Computed properties of Au2CdO4 (I41/a)

This crystal was derived from Ag2CdO4 (I41/a; itself a constructed crystal) by replacing Ag by Au.

Structure relaxed by HSE06 in the program VASP. Relaxed separately: r2SCAN (VASP), the machine-learned potential MACE-MPA-0 and PBEsol (VASP).

Computing times, on virtual CPUs of a shared AMD EPYC server
Method | k-points | One run
HSE06 (VASP) | 2×2×2 | 2.8 min on 8 CPUs
PBEsol (VASP) | 6×6×6 | 3.7 min on 2 CPUs
r2SCAN (VASP) | 6×6×6 | 3.7 min on 4 CPUs
MACE-MPA-0 | n/a | under 1 s on 1 CPU
One run is the wall time to compute the 14-atom cell from scratch, at fixed geometry with those k-points, plus any analysis of its bands, orbitals and charges, which differs between methods. Semilocal runs correct the energies, forces and stresses of HSE06 (VASP) for a coarse k-mesh, and a single run's time leaves them out.

The HSE06 k-mesh is coarse, which can put its gap about 0.1 eV off.

The crystal is tetragonal, I41/a (No. 88, origin choice 1), with a = 5.958 Å, c = 10.097 Å. Its sites are O 16f (0.294, 0.335, 0.2049); Au 8c (0, 1/4, 0.1250); Cd 4b (0, 0, 1/2). Cd has 8 O at 2.39 to 2.60 Å; Au has 4 O at 1.99 Å.

Property | HSE06 | r2SCAN | MACE-MPA-0 | PBEsol
Band gap (eV) | 3.03 | 1.67 | n/a | 1.41
Formation energy (eV/atom) | −0.390 | −0.610 | −0.552 | −0.547
Volume per atom (Å³) | 12.80 | 12.80 | 13.44 | 12.63
Bulk modulus (GPa) | n/a | n/a | 102 | n/a
Harmonic-mean electron mass (m_e) | n/a | n/a | n/a | 3.114
Harmonic-mean hole mass (m_e) | n/a | 2.13 | n/a | 2.30

In HSE06 the valence edge is mainly O p and Au d; the conduction edge is mainly Au d and O p. In GPAW, PBEsol gives a formation energy of −0.420 eV/atom (while in VASP it gives −0.547 eV/atom).

At 0 K, MACE-MPA-0 finds no imaginary vibration at the zone centre.